Relaxed crystal structures

TiMn2Co6Si3 (Immm), relaxed in r2SCAN:
{"group": "Immm", "cell": {"a": 3.983, "b": 11.943, "c": 5.632}, "sites": [["Ti", "2a", 0, 0, 0], ["Mn", "4g", 0, 0.3328, 0], ["Si", "2c", 0.5, 0.5, 0], ["Si", "4h", 0, 0.3325, 0.5], ["Co", "4j", 0.5, 0, 0.2504], ["Co", "8l", 0, 0.1664, 0.2497]]}
